Relaxed point defects in HfTeSe4 (P2/m)

Each is one defect in a periodic cell, named by the atoms that it adds and removes. Nearby atoms may have rearranged, and its site needn't be the most stable one. Unless it was free, the lattice is the bulk crystal's, which may come from another functional.

One Se vacancy (Hf8Se31Te8, charge +2), loosely relaxed in r2SCAN+rVV10:
47
Lattice="-6.1078 7.6727 -6.772 -6.1078 -7.6727 -6.772 -6.2315 7.6727 6.8097" pbc="T T T"
Te -12.291 1.95 -10.054
Se -13.803 3.715 -8.966
Se -10.701 5.75 -7.851
Se -10.671 -1.928 -7.779
Se -10.686 1.923 -7.792
Se -16.939 5.828 -7.74
Hf -6.146 -3.845 -6.773
Hf -6.189 0.005 -6.841
Hf -6.139 3.854 -6.777
Hf -12.249 -0.002 -6.732
Hf -12.186 3.849 -6.701
Se -7.685 -1.928 -5.705
Se -13.793 1.941 -5.686
Se -7.685 1.927 -5.707
Se -13.813 5.746 -5.736
Se -7.635 5.787 -5.653
Se -4.56 -3.833 -4.599
Se -10.676 -0.001 -4.573
Se -4.554 -0.002 -4.644
Se -4.547 3.822 -4.594
Se -10.661 3.858 -4.552
Se -10.698 7.665 -4.577
Te -6.1 -1.88 -3.429
Te -6.12 1.853 -3.416
Te -12.276 1.954 -3.405
Te -12.334 5.767 -3.359
Te -12.321 9.576 -3.358
Te -6.127 5.688 -3.293
Se -7.735 0 -2.164
Se -13.914 3.825 -2.153
Se -7.682 3.966 -2.197
Se -13.975 7.676 -2.196
Se -7.764 7.666 -2.067
Se -13.906 11.514 -2.15
Se -4.593 1.916 -1.081
Se -10.837 1.847 -0.961
Se -10.834 5.757 -1.032
Se -10.826 9.587 -1.02
Hf -0.247 0.003 -0.248
Hf -6.123 -0.005 0.014
Hf -6.074 3.813 0.07
Se -7.696 1.923 1.049
Se -1.547 1.881 1.109
Se -7.683 5.723 1.079
Se -4.546 3.813 2.219
Te -6.165 5.718 3.362
Se -7.9 7.67 4.522

One Se vacancy (Hf8Se31Te8, charge -2), relaxed in r2SCAN+rVV10:
47
Lattice="-6.1078 7.6727 -6.772 -6.1078 -7.6727 -6.772 -6.2315 7.6727 6.8097" pbc="T T T"
Te -12.137 1.728 -10.586
Se -13.897 3.94 -8.821
Se -10.725 1.923 -7.894
Se -10.736 5.753 -7.782
Se -16.92 5.798 -7.657
Hf -12.222 -0.001 -6.927
Hf -12.295 3.754 -6.822
Hf -6.063 -0.005 -6.7
Hf -12.313 7.672 -6.728
Hf -6.119 7.669 -6.548
Se -7.784 5.699 -5.776
Se -7.656 -1.919 -5.685
Se -13.789 1.87 -5.679
Se -7.655 1.911 -5.69
Se -13.835 5.745 -5.644
Se -4.538 -3.799 -4.642
Se -10.693 -0.004 -4.602
Se -4.554 0.001 -4.572
Se -10.719 3.813 -4.576
Se -4.535 3.79 -4.644
Se -10.718 7.669 -4.591
Te -6.016 5.935 -3.823
Te -12.333 5.747 -3.379
Te -12.322 9.596 -3.376
Te -6.19 -1.987 -3.294
Te -12.266 1.877 -3.345
Te -6.197 1.98 -3.293
Se -7.668 7.669 -2.263
Se -7.761 -0.002 -2.098
Se -7.793 3.736 -2.052
Se -13.901 3.838 -2.134
Se -13.904 7.671 -2.103
Se -13.9 11.503 -2.136
Se -4.617 5.746 -1.111
Se -4.632 1.916 -1.012
Se -10.778 5.759 -1.022
Se -10.773 9.582 -1.017
Se -10.817 1.869 -0.881
Hf -6.196 3.914 -0.055
Hf -12.319 3.895 0.017
Hf -12.315 11.445 0.015
Se -1.68 1.962 0.988
Se -7.722 1.921 1.136
Se -7.683 5.798 1.09
Se -4.615 3.857 2.197
Te -6.162 5.791 3.43
Se -7.738 7.672 4.8

One Se vacancy (Hf8Se31Te8, charge +1, atomic moments summing to 0.6 μB), relaxed in r2SCAN+rVV10:
47
Lattice="-6.1078 7.6727 -6.772 -6.1078 -7.6727 -6.772 -6.2315 7.6727 6.8097" pbc="T T T"
Te -12.246 1.801 -10.14
Se -13.779 3.78 -8.951
Se -10.685 -1.913 -7.814
Se -10.69 1.908 -7.821
Se -10.677 5.751 -7.831
Se -16.957 5.833 -7.719
Hf -6.157 -3.852 -6.759
Hf -6.149 0.002 -6.792
Hf -6.147 3.859 -6.758
Hf -12.219 -0.005 -6.733
Hf -12.202 3.843 -6.742
Se -7.677 -1.929 -5.679
Se -13.781 1.938 -5.692
Se -7.675 1.927 -5.683
Se -13.807 5.749 -5.73
Se -7.69 5.786 -5.661
Se -4.541 -0.001 -4.654
Se -4.563 -3.904 -4.61
Se -10.662 -0.001 -4.567
Se -10.676 3.846 -4.551
Se -4.558 3.901 -4.603
Se -10.699 7.664 -4.569
Te -6.093 -1.93 -3.402
Te -12.27 1.947 -3.4
Te -6.106 1.92 -3.394
Te -12.341 5.773 -3.358
Te -6.113 5.862 -3.37
Te -12.327 9.569 -3.355
Se -7.706 -0.003 -2.169
Se -13.914 3.823 -2.155
Se -7.674 3.889 -2.177
Se -13.964 7.675 -2.169
Se -13.905 11.515 -2.154
Se -7.778 7.668 -2.069
Se -4.57 1.915 -1.061
Se -10.839 5.737 -1.021
Se -10.831 9.604 -1.012
Se -10.857 1.842 -0.945
Hf -0.282 0.001 -0.243
Hf -6.12 -0.007 0.007
Hf -6.1 3.814 0.027
Se -7.693 1.916 1.055
Se -1.594 1.879 1.107
Se -7.672 5.727 1.081
Se -4.563 3.824 2.216
Te -6.157 5.722 3.371
Se -7.92 7.668 4.515

One Se vacancy (Hf8Se31Te8, charge -1, atomic moments summing to 0.7 μB), loosely relaxed in r2SCAN+rVV10:
47
Lattice="-6.1078 7.6727 -6.772 -6.1078 -7.6727 -6.772 -6.2315 7.6727 6.8097" pbc="T T T"
Te -12.089 1.721 -10.325
Se -13.877 3.949 -8.861
Se -10.715 1.925 -7.857
Se -10.713 5.752 -7.787
Hf -6.133 -3.829 -6.766
Hf -12.234 -0.006 -6.849
Hf -12.308 3.828 -6.809
Hf -6.124 3.826 -6.765
Hf -12.276 7.67 -6.741
Se -7.652 -1.914 -5.674
Se -13.795 1.911 -5.696
Se -7.647 1.905 -5.676
Se -7.718 5.744 -5.707
Se -13.817 5.765 -5.643
Se -4.546 -3.883 -4.626
Se -10.673 -0.001 -4.614
Se -4.534 0 -4.599
Se -10.71 3.817 -4.582
Se -4.55 3.883 -4.623
Se -10.7 7.665 -4.571
Te -6.007 5.96 -3.572
Te -12.254 1.931 -3.41
Te -6.155 -1.986 -3.326
Te -6.155 1.985 -3.326
Te -12.321 5.773 -3.341
Te -12.313 9.568 -3.342
Se -13.902 3.835 -2.15
Se -7.709 7.677 -2.177
Se -13.892 11.503 -2.154
Se -7.716 -0.003 -2.127
Se -7.778 3.717 -2.086
Se -13.909 7.674 -2.114
Se -4.62 5.749 -1.095
Se -4.604 1.919 -1.015
Se -10.782 5.727 -0.998
Se -10.78 9.608 -0.996
Se -10.855 1.846 -0.928
Se -10.843 13.495 -0.919
Hf -0.26 -0.002 -0.176
Hf -6.208 3.833 -0.045
Hf -12.274 7.669 0.1
Se -7.708 1.902 1.134
Se -1.599 1.911 1.081
Se -7.679 5.757 1.082
Se -4.595 3.849 2.184
Te -6.131 5.731 3.366
Se -7.896 7.666 4.569

One Se vacancy (Hf8Se31Te8, charge -3, atomic moments summing to 0.6 μB), loosely relaxed in r2SCAN+rVV10:
47
Lattice="-6.1078 7.6727 -6.772 -6.1078 -7.6727 -6.772 -6.2315 7.6727 6.8097" pbc="T T T"
Te -12.133 1.709 -10.64
Se -13.89 3.922 -8.842
Se -10.728 1.918 -7.875
Se -10.733 5.761 -7.773
Se -16.904 5.801 -7.681
Hf -12.234 -0.006 -6.923
Hf -12.291 3.758 -6.834
Hf -6.065 -0.003 -6.707
Hf -12.316 7.671 -6.726
Hf -6.114 7.67 -6.53
Se -7.801 5.686 -5.77
Se -7.657 -1.918 -5.669
Se -13.781 1.883 -5.69
Se -7.659 1.908 -5.673
Se -13.828 5.745 -5.64
Se -4.533 -3.781 -4.645
Se -10.696 0 -4.594
Se -4.548 -0.002 -4.581
Se -10.735 3.81 -4.566
Se -4.529 3.773 -4.645
Se -10.721 7.669 -4.586
Te -6.016 5.958 -3.874
Te -6.2 -1.988 -3.309
Te -12.267 1.867 -3.314
Te -6.203 1.98 -3.311
Te -12.323 5.752 -3.346
Te -12.313 9.591 -3.346
Se -7.667 7.669 -2.252
Se -7.76 0.001 -2.103
Se -7.784 3.749 -2.07
Se -13.914 3.839 -2.129
Se -13.926 7.672 -2.101
Se -13.908 11.505 -2.129
Se -4.617 5.748 -1.098
Se -4.631 1.913 -1.001
Se -10.765 5.755 -1.031
Se -10.758 9.583 -1.031
Se -10.799 1.867 -0.909
Hf -6.194 3.914 -0.063
Hf -12.317 3.876 0.015
Hf -12.312 11.46 0.016
Se -1.698 1.974 0.996
Se -7.716 1.923 1.136
Se -7.681 5.786 1.085
Se -4.627 3.858 2.207
Te -6.157 5.8 3.456
Se -7.753 7.669 4.81

One Hf vacancy (Hf7Se32Te8, charge -4), relaxed in r2SCAN+rVV10:
47
Lattice="-6.1078 7.6727 -6.772 -6.1078 -7.6727 -6.772 -6.2315 7.6727 6.8097" pbc="T T T"
Se -10.603 -0.004 -11.387
Te -12.195 1.832 -10.368
Se -13.795 3.853 -8.937
Se -10.724 5.76 -7.793
Se -10.713 -1.909 -7.747
Se -10.713 1.905 -7.749
Hf -12.276 3.762 -6.758
Hf -6.114 3.924 -6.772
Se -7.672 -5.66 -5.657
Se -7.633 -1.901 -5.681
Se -7.638 1.892 -5.681
Se -13.83 5.755 -5.719
Se -7.677 5.657 -5.649
Se -4.472 -3.826 -4.668
Se -4.479 3.82 -4.667
Se -4.52 0 -4.65
Se -10.753 3.851 -4.576
Se -10.724 7.67 -4.576
Se -10.768 -0.002 -4.499
Te -6.092 5.833 -3.586
Te -6.137 -1.954 -3.388
Te -6.138 1.952 -3.387
Te -12.306 5.72 -3.354
Te -12.302 9.62 -3.356
Te -12.349 1.832 -3.156
Se -7.715 -0.003 -2.167
Se -7.693 3.818 -2.165
Se -7.67 7.672 -2.243
Se -13.959 3.849 -2.071
Se -13.922 7.67 -2.086
Se -13.964 11.495 -2.071
Se -10.765 2.014 -1.093
Se -10.806 5.775 -1.061
Se -10.809 9.572 -1.06
Se -10.774 13.326 -1.086
Se -4.618 1.913 -1.022
Hf -6.17 -0.001 0.018
Hf -12.329 3.744 0.037
Hf -6.173 3.907 0.018
Hf -12.336 7.671 0.035
Hf -6.171 7.671 0.018
Se -7.736 5.763 1.009
Se -7.734 9.58 1.009
Se -7.723 1.912 1.055
Se -4.65 3.817 2.197
Te -6.249 5.843 3.628
Se -7.842 7.674 4.652

One Te vacancy (Hf8Se32Te7, charge -4), loosely relaxed in r2SCAN+rVV10:
47
Lattice="-6.1078 7.6727 -6.772 -6.1078 -7.6727 -6.772 -6.2315 7.6727 6.8097" pbc="T T T"
Hf -12.266 0.083 -13.415
Se -10.695 0.064 -11.374
Se -13.792 3.772 -8.938
Se -10.721 -1.915 -7.832
Se -10.718 5.75 -7.831
Se -10.641 1.915 -7.708
Hf -12.236 0.086 -6.894
Hf -12.223 3.749 -6.892
Hf -6.154 -3.916 -6.649
Se -7.668 -1.922 -5.704
Se -13.82 1.918 -5.714
Se -7.614 1.917 -5.721
Se -13.795 5.726 -5.707
Se -7.668 5.753 -5.705
Se -4.585 -3.896 -4.606
Se -10.724 -0.016 -4.562
Se -4.543 -0.006 -4.622
Se -4.547 3.843 -4.617
Se -10.721 3.855 -4.56
Se -10.724 7.686 -4.637
Te -6.137 -2.168 -3.383
Te -12.31 1.919 -3.364
Te -6.136 1.914 -3.383
Te -12.315 5.728 -3.365
Te -6.137 6.002 -3.384
Te -12.309 9.59 -3.362
Se -7.733 -0.006 -2.153
Se -13.902 3.85 -2.167
Se -7.73 3.843 -2.151
Se -7.694 7.732 -2.163
Se -13.902 7.692 -2.094
Se -13.899 11.493 -2.093
Se -10.763 9.592 -1.052
Se -10.802 1.916 -1.015
Se -4.657 1.919 -1.045
Se -10.819 5.726 -1.03
Se -10.812 13.456 -1.022
Hf -6.233 -0.02 -0.019
Hf -6.233 3.86 -0.016
Hf -12.276 7.646 0.056
Hf -12.277 11.534 0.056
Se -1.633 1.921 0.939
Se -7.745 1.916 1.095
Se -7.682 5.781 1.073
Se -4.613 3.821 2.136
Te -6.194 5.781 3.415
Se -7.789 7.659 4.605

One interstitial Se atom (Hf8Se33Te8, charge -2), loosely relaxed in r2SCAN+rVV10:
49
Lattice="-6.1078 7.6727 -6.772 -6.1078 -7.6727 -6.772 -6.2315 7.6727 6.8097" pbc="T T T"
Se -10.573 0.062 -11.315
Te -12.381 1.939 -10.206
Se -13.891 3.798 -8.902
Se -7.613 3.928 -8.305
Se -10.698 1.938 -7.92
Se -10.675 5.675 -7.918
Se -16.633 5.766 -7.583
Hf -6.195 -3.851 -6.841
Hf -12.111 0.036 -6.768
Hf -12.209 3.803 -6.77
Hf -12.088 7.582 -6.77
Hf -18.297 7.623 -6.682
Se -7.697 -1.903 -5.758
Se -13.783 5.698 -5.798
Se -13.758 1.913 -5.681
Se -7.502 1.925 -5.604
Se -7.457 5.694 -5.638
Se -4.672 -3.831 -4.714
Se -4.497 -0.116 -4.637
Se -10.726 3.844 -4.563
Se -10.723 -0.086 -4.533
Se -10.741 7.608 -4.549
Se -4.343 3.822 -4.39
Te -6.197 -1.927 -3.452
Te -12.816 9.819 -3.467
Te -12.375 5.829 -3.424
Te -12.327 1.894 -3.336
Te -6.042 1.885 -3.284
Te -6.048 5.798 -3.346
Se -7.676 3.778 -2.257
Se -13.966 3.743 -2.167
Se -7.675 7.681 -2.174
Se -7.677 0.01 -2.148
Se -13.998 7.681 -2.084
Se -10.916 5.704 -1.145
Se -10.783 1.941 -1.029
Se -10.734 9.51 -1.047
Se -4.616 1.965 -0.911
Se -4.582 5.689 -0.899
Hf -12.282 7.704 0.009
Hf -6.37 3.932 0.108
Se -8.017 6.145 0.225
Hf -11.957 11.398 0.22
Se -7.795 1.63 0.832
Se -1.567 1.832 1.026
Se -4.605 3.721 2.124
Se -7.915 4.482 2.158
Te -6.022 5.59 3.656
Se -7.697 7.578 4.716

One interstitial Se atom (Hf8Se33Te8, charge -1, atomic moments summing to 0.7 μB), loosely relaxed in r2SCAN+rVV10:
49
Lattice="-6.1078 7.6727 -6.772 -6.1078 -7.6727 -6.772 -6.2315 7.6727 6.8097" pbc="T T T"
Se -10.617 -0.009 -11.288
Te -12.282 1.935 -10.213
Se -13.859 3.833 -8.911
Se -10.71 2.017 -7.957
Se -10.688 5.763 -7.841
Se -16.646 5.724 -7.429
Hf -6.173 -3.902 -6.837
Hf -12.075 0.132 -6.823
Hf -12.258 3.879 -6.774
Hf -6.111 -0.052 -6.725
Hf -18.375 7.634 -6.709
Se -7.675 -1.964 -5.699
Se -13.751 1.916 -5.685
Se -13.825 5.716 -5.721
Se -7.597 5.726 -5.708
Se -7.584 1.888 -5.621
Se -10.552 0.16 -4.776
Se -4.593 -3.866 -4.681
Se -4.499 -0.074 -4.618
Se -10.694 3.865 -4.595
Se -4.505 3.774 -4.539
Se -10.747 7.592 -4.538
Te -6.123 -1.914 -3.386
Te -12.215 1.842 -3.404
Te -12.389 5.686 -3.388
Te -6.085 5.729 -3.351
Te -6.118 1.906 -3.281
Te -12.389 9.504 -3.283
Se -7.695 7.697 -2.258
Se -13.94 3.705 -2.193
Se -7.732 3.746 -2.17
Se -7.733 -0.03 -2.127
Se -13.95 7.608 -2.084
Se -13.995 11.214 -1.893
Se -10.919 5.694 -1.104
Se -10.749 1.904 -1.01
Se -4.64 5.68 -0.965
Se -10.766 9.527 -1.018
Se -4.693 1.993 -0.902
Hf -6.126 0.013 0.031
Hf -12.289 11.451 0.069
Hf -6.425 3.944 0.217
Se -8.024 6.16 0.169
Se -1.569 1.847 1.012
Se -7.788 1.762 1.122
Se -4.548 3.686 2.138
Se -7.87 5.024 2.231
Te -5.652 5.618 3.696
Se -7.574 7.525 4.648

One interstitial Se atom (Hf8Se33Te8, charge -3, atomic moments summing to 0.7 μB), loosely relaxed in r2SCAN+rVV10:
49
Lattice="-6.1078 7.6727 -6.772 -6.1078 -7.6727 -6.772 -6.2315 7.6727 6.8097" pbc="T T T"
Se -10.676 0.078 -11.246
Te -12.415 1.911 -10.204
Se -13.92 3.902 -8.903
Se -8.025 3.377 -8.408
Se -10.887 1.975 -7.966
Se -10.725 5.737 -7.84
Se -16.488 5.934 -7.297
Hf -12.167 0.06 -6.776
Hf -12.318 3.874 -6.747
Se -7.558 5.75 -5.776
Se -7.652 -1.897 -5.736
Se -13.808 1.909 -5.675
Se -7.497 2.011 -5.721
Se -13.809 5.744 -5.671
Se -10.569 0.174 -4.805
Se -4.634 -3.877 -4.651
Se -4.468 -0.08 -4.633
Se -4.513 3.83 -4.624
Se -10.7 3.856 -4.636
Se -10.796 7.668 -4.525
Te -6.156 -1.908 -3.392
Te -12.207 1.775 -3.413
Te -6.068 1.93 -3.403
Te -12.328 5.728 -3.402
Te -6.118 5.718 -3.368
Te -12.616 9.653 -3.294
Se -7.704 0.01 -2.15
Se -13.917 3.734 -2.176
Se -7.691 3.745 -2.202
Se -7.768 7.61 -2.187
Se -13.942 7.586 -2.075
Se -10.872 5.716 -1.094
Se -10.751 9.525 -1.11
Se -10.738 1.958 -1.046
Se -4.653 5.692 -0.988
Se -4.656 1.993 -0.867
Hf -12.161 11.607 -0.186
Hf -12.268 0.025 0.047
Hf -6.09 0.039 0.011
Hf -12.402 3.813 -0.04
Hf -12.281 7.686 0.06
Hf -6.361 3.905 0.228
Se -8.024 6.045 0.381
Se -1.578 1.883 0.946
Se -7.85 1.724 1.002
Se -4.442 3.577 2
Se -7.688 4.719 2.442
Te -5.459 5.304 3.898
Se -7.522 7.475 4.631

One interstitial Hf atom (Hf9Se32Te8, charge +4), relaxed in r2SCAN+rVV10:
49
Lattice="-6.1078 7.6727 -6.772 -6.1078 -7.6727 -6.772 -6.2315 7.6727 6.8097" pbc="T T T"
Se -10.641 -0.042 -11.376
Te -12.199 1.846 -10.089
Se -13.911 3.775 -8.915
Se -10.748 5.752 -7.964
Se -10.662 1.899 -7.744
Se -16.831 5.747 -7.701
Hf -12.245 0.034 -6.775
Hf -12.29 3.794 -6.756
Hf -6.14 3.81 -6.706
Hf -6.137 7.685 -6.712
Se -7.728 -1.924 -5.832
Se -13.738 5.742 -5.696
Se -7.722 5.75 -5.72
Se -7.591 -5.714 -5.634
Se -7.591 1.859 -5.632
Se -4.502 -3.791 -4.617
Se -4.505 -0.057 -4.616
Se -10.639 0.039 -4.6
Se -10.688 3.785 -4.572
Se -4.529 3.862 -4.606
Se -10.686 7.709 -4.578
Te -6.526 -1.925 -3.431
Te -12.352 1.99 -3.431
Te -6.2 5.742 -3.414
Te -12.348 9.499 -3.432
Te -6.096 1.986 -3.315
Te -12.227 5.751 -3.335
Se -7.75 3.789 -2.169
Se -7.744 7.708 -2.176
Se -7.807 0.049 -2.148
Se -13.903 3.869 -2.15
Se -13.907 7.626 -2.15
Se -13.959 11.52 -2.113
Se -10.852 1.874 -1.104
Se -4.689 5.751 -1.058
Se -10.854 9.628 -1.105
Se -4.557 1.921 -0.971
Se -10.712 5.747 -1.031
Hf -6.191 0.029 0.019
Hf -12.303 3.824 -0.029
Hf -6.133 3.792 -0.006
Hf -12.301 7.673 -0.034
Se -7.766 1.905 0.997
Se -7.765 9.594 0.998
Se -7.708 5.744 1.168
Se -4.53 3.784 2.174
Hf -9.22 5.749 3.407
Te -5.795 5.749 3.453
Se -7.851 7.649 4.659

One interstitial Hf atom (Hf9Se32Te8, charge +3, atomic moments summing to 0.6 μB), loosely relaxed in r2SCAN+rVV10:
49
Lattice="-6.1078 7.6727 -6.772 -6.1078 -7.6727 -6.772 -6.2315 7.6727 6.8097" pbc="T T T"
Se -10.634 -0.053 -11.387
Te -12.122 1.851 -10.091
Se -13.94 3.636 -8.798
Se -10.746 5.751 -7.941
Se -10.613 1.892 -7.737
Se -16.819 5.748 -7.652
Hf -12.213 0.018 -6.754
Hf -12.223 3.809 -6.742
Hf -6.15 3.811 -6.723
Hf -12.23 7.682 -6.741
Hf -6.146 7.685 -6.725
Se -7.767 -1.921 -6.086
Se -13.699 5.742 -5.687
Se -7.731 5.749 -5.723
Se -7.573 -5.708 -5.611
Se -7.567 1.852 -5.611
Se -4.481 -3.825 -4.657
Se -4.47 -0.017 -4.662
Se -10.601 0.035 -4.601
Se -4.526 3.874 -4.617
Se -10.668 7.737 -4.555
Se -10.669 3.763 -4.547
Te -7.128 -1.921 -3.426
Hf -3.214 -1.923 -3.399
Te -12.395 1.969 -3.435
Te -6.232 5.746 -3.408
Te -12.399 9.52 -3.435
Te -6.012 1.975 -3.316
Te -12.19 5.753 -3.335
Se -7.71 3.776 -2.164
Se -13.884 3.867 -2.172
Se -13.889 7.627 -2.166
Se -7.711 7.72 -2.165
Se -13.936 11.583 -2.141
Se -7.839 0.188 -2.027
Se -10.88 1.867 -1.125
Se -4.692 5.75 -1.086
Se -10.883 9.638 -1.132
Se -4.507 1.928 -0.961
Se -10.678 5.744 -1.019
Hf -12.287 3.829 -0.014
Hf -6.103 3.804 0.015
Hf -12.278 7.666 -0.02
Se -7.739 1.904 0.963
Se -7.735 9.593 0.968
Se -7.648 5.744 1.243
Se -4.494 3.784 2.173
Te -5.771 5.748 3.454
Se -7.824 7.587 4.632

One interstitial Te atom (Hf8Se32Te9, charge +4), loosely relaxed in r2SCAN+rVV10:
49
Lattice="-6.1078 7.6727 -6.772 -6.1078 -7.6727 -6.772 -6.2315 7.6727 6.8097" pbc="T T T"
Hf -12.197 -0.005 -13.483
Se -10.637 -0.016 -11.346
Te -12.309 1.834 -10.102
Se -13.966 3.787 -8.911
Se -10.698 1.935 -7.814
Se -10.792 5.752 -7.846
Se -16.769 5.749 -7.729
Hf -12.212 0.056 -6.778
Hf -12.328 3.783 -6.741
Hf -6.094 3.833 -6.711
Se -7.773 -1.927 -5.794
Se -7.63 -5.753 -5.699
Se -7.621 1.901 -5.696
Se -13.797 5.747 -5.703
Se -7.672 5.748 -5.718
Se -4.574 -3.885 -4.625
Se -10.575 0.038 -4.609
Se -4.571 0.033 -4.623
Se -10.679 3.832 -4.604
Se -4.533 3.841 -4.574
Se -10.683 7.661 -4.604
Te -6.568 -1.921 -3.414
Te -12.243 1.984 -3.418
Te -12.28 5.745 -3.353
Te -6.151 5.752 -3.396
Te -12.247 9.508 -3.419
Te -6.194 1.987 -3.322
Se -13.91 3.838 -2.178
Se -13.906 7.658 -2.175
Se -7.862 0.039 -2.136
Se -7.754 3.832 -2.144
Se -7.759 7.668 -2.142
Se -13.863 11.463 -2.129
Se -10.809 1.904 -1.05
Se -4.588 1.888 -1.036
Se -10.765 5.747 -1.034
Se -4.647 5.747 -1.04
Se -10.815 9.593 -1.049
Hf -6.222 0.042 0.031
Hf -12.353 3.832 -0.043
Hf -6.107 3.771 -0.005
Hf -12.348 7.662 -0.04
Se -7.74 1.93 1.064
Se -7.65 5.745 1.089
Se -7.737 9.564 1.065
Se -4.466 3.785 2.162
Te -9.274 5.747 3.396
Te -5.749 5.744 3.442
Se -7.759 7.708 4.645

One interstitial Te atom (Hf8Se32Te9, charge +3, atomic moments summing to 0.7 μB), loosely relaxed in r2SCAN+rVV10:
49
Lattice="-6.1078 7.6727 -6.772 -6.1078 -7.6727 -6.772 -6.2315 7.6727 6.8097" pbc="T T T"
Se -10.639 0.012 -11.361
Te -12.293 1.848 -10.109
Se -13.989 3.786 -8.907
Se -10.639 -1.922 -7.895
Se -10.717 1.981 -7.835
Se -16.805 5.748 -7.78
Se -10.892 5.749 -7.673
Hf -12.159 0.011 -6.805
Hf -12.385 3.811 -6.714
Hf -6.106 3.838 -6.734
Hf -12.383 7.686 -6.715
Hf -6.102 7.661 -6.735
Se -7.635 -5.758 -5.72
Se -7.74 -1.927 -5.741
Se -7.631 1.905 -5.722
Se -7.668 5.748 -5.719
Se -13.903 5.746 -5.628
Se -4.557 -3.88 -4.622
Se -10.558 0.039 -4.612
Se -4.56 0.031 -4.619
Se -10.716 3.834 -4.592
Se -4.532 3.811 -4.591
Se -10.716 7.659 -4.593
Te -12.257 1.977 -3.414
Te -6.109 5.746 -3.402
Te -12.253 9.523 -3.41
Te -6.541 -1.925 -3.335
Te -6.185 1.977 -3.334
Te -12.325 5.749 -3.348
Se -13.907 3.812 -2.16
Se -7.721 3.838 -2.153
Se -13.904 7.686 -2.159
Se -7.719 7.662 -2.158
Se -7.881 0.04 -2.134
Se -13.877 11.466 -2.129
Se -4.606 1.84 -1.063
Se -10.804 1.909 -1.03
Se -10.769 5.747 -1.031
Se -10.807 9.59 -1.025
Hf -12.337 3.835 -0.016
Hf -6.05 3.808 -0.034
Hf -12.334 7.658 -0.016
Se -7.543 5.743 0.922
Se -7.719 1.982 1.086
Se -7.722 9.513 1.085
Se -4.448 3.785 2.158
Te -9.284 5.747 3.412
Te -5.789 5.748 3.36
Se -7.77 7.704 4.643

Se in place of one Hf atom (Hf7Se33Te8, charge -2), loosely relaxed in r2SCAN+rVV10:
48
Lattice="-6.1078 7.6727 -6.772 -6.1078 -7.6727 -6.772 -6.2315 7.6727 6.8097" pbc="T T T"
Se -10.337 -0.004 -10.939
Te -12.049 1.844 -10.191
Se -13.803 3.836 -8.934
Se -10.717 5.768 -7.816
Se -10.682 -1.934 -7.69
Se -10.679 1.929 -7.695
Hf -12.271 3.817 -6.757
Se -7.545 -5.801 -5.689
Se -7.651 -1.939 -5.696
Se -7.66 1.932 -5.702
Se -13.829 5.762 -5.692
Se -7.541 5.803 -5.685
Se -4.478 -3.79 -4.641
Se -4.576 0.005 -4.644
Se -10.738 3.834 -4.579
Se -4.483 3.783 -4.64
Se -10.693 7.675 -4.6
Se -10.815 -0.003 -4.522
Te -6.149 -1.944 -3.361
Te -6.159 1.945 -3.361
Te -12.285 5.731 -3.377
Te -5.941 5.825 -3.415
Te -12.292 9.617 -3.38
Te -12.494 1.845 -3.322
Se -7.708 3.836 -2.161
Se -7.628 7.672 -2.22
Se -7.749 -0.004 -2.14
Se -13.956 3.887 -2.099
Se -13.865 7.667 -2.094
Se -13.962 11.46 -2.097
Se -10.892 1.872 -1.057
Se -10.898 13.472 -1.051
Se -4.617 1.908 -1.046
Se -10.782 5.738 -1.038
Se -10.787 9.609 -1.044
Se -12.332 -0.002 0.033
Hf -6.169 -0.001 0.017
Hf -12.333 3.828 0.034
Hf -6.176 3.855 0.016
Hf -12.335 7.671 0.035
Hf -6.171 7.672 0.016
Hf -12.339 11.511 0.037
Se -7.77 5.74 0.953
Se -7.763 9.605 0.954
Se -7.728 1.903 1.076
Se -4.643 3.837 2.193
Te -6.399 5.831 3.45
Se -8.106 7.676 4.205

Se in place of one Hf atom (Hf7Se33Te8, charge -4), loosely relaxed in r2SCAN+rVV10:
48
Lattice="-6.1078 7.6727 -6.772 -6.1078 -7.6727 -6.772 -6.2315 7.6727 6.8097" pbc="T T T"
Se -10.4 -0.186 -11.468
Te -11.743 1.982 -10.735
Se -13.646 3.753 -9.013
Se -10.703 5.76 -7.729
Se -10.583 1.876 -7.528
Hf -12.255 0.054 -6.842
Hf -12.212 3.704 -6.78
Hf -12.298 7.668 -6.714
Hf -5.977 -3.994 -6.612
Se -7.629 1.79 -5.737
Se -13.812 1.899 -5.734
Se -13.773 5.688 -5.689
Se -7.566 -1.923 -5.608
Se -7.699 5.356 -5.519
Se -4.509 0.058 -4.602
Se -4.461 3.733 -4.637
Se -10.684 3.815 -4.553
Se -10.684 7.807 -4.642
Se -10.755 -0.077 -4.486
Te -5.982 5.882 -3.512
Te -6.196 1.968 -3.402
Te -6.128 -1.914 -3.278
Te -12.237 5.659 -3.332
Te -12.35 9.514 -3.314
Te -12.21 1.864 -3.185
Se -7.51 7.766 -2.342
Se -7.754 -0.069 -2.156
Se -7.764 3.861 -2.179
Se -13.779 3.909 -2.05
Se -13.886 7.598 -2.061
Se -13.949 11.423 -2.032
Se -4.789 1.958 -1.076
Se -10.753 9.509 -1.081
Se -10.827 13.325 -1.06
Se -10.791 1.857 -1.024
Se -10.757 5.675 -1.002
Se -4.607 5.717 -0.929
Hf -6.332 3.929 -0.013
Hf -12.307 11.465 0.037
Se -1.674 0.391 0.149
Hf -12.253 7.609 0.058
Se -2.23 2.664 0.673
Se -7.757 5.82 1.027
Se -7.777 1.881 1.089
Se -10.433 4.064 2.136
Se -4.745 3.884 2.234
Te -6.169 5.721 3.581
Se -8.108 7.823 4.64
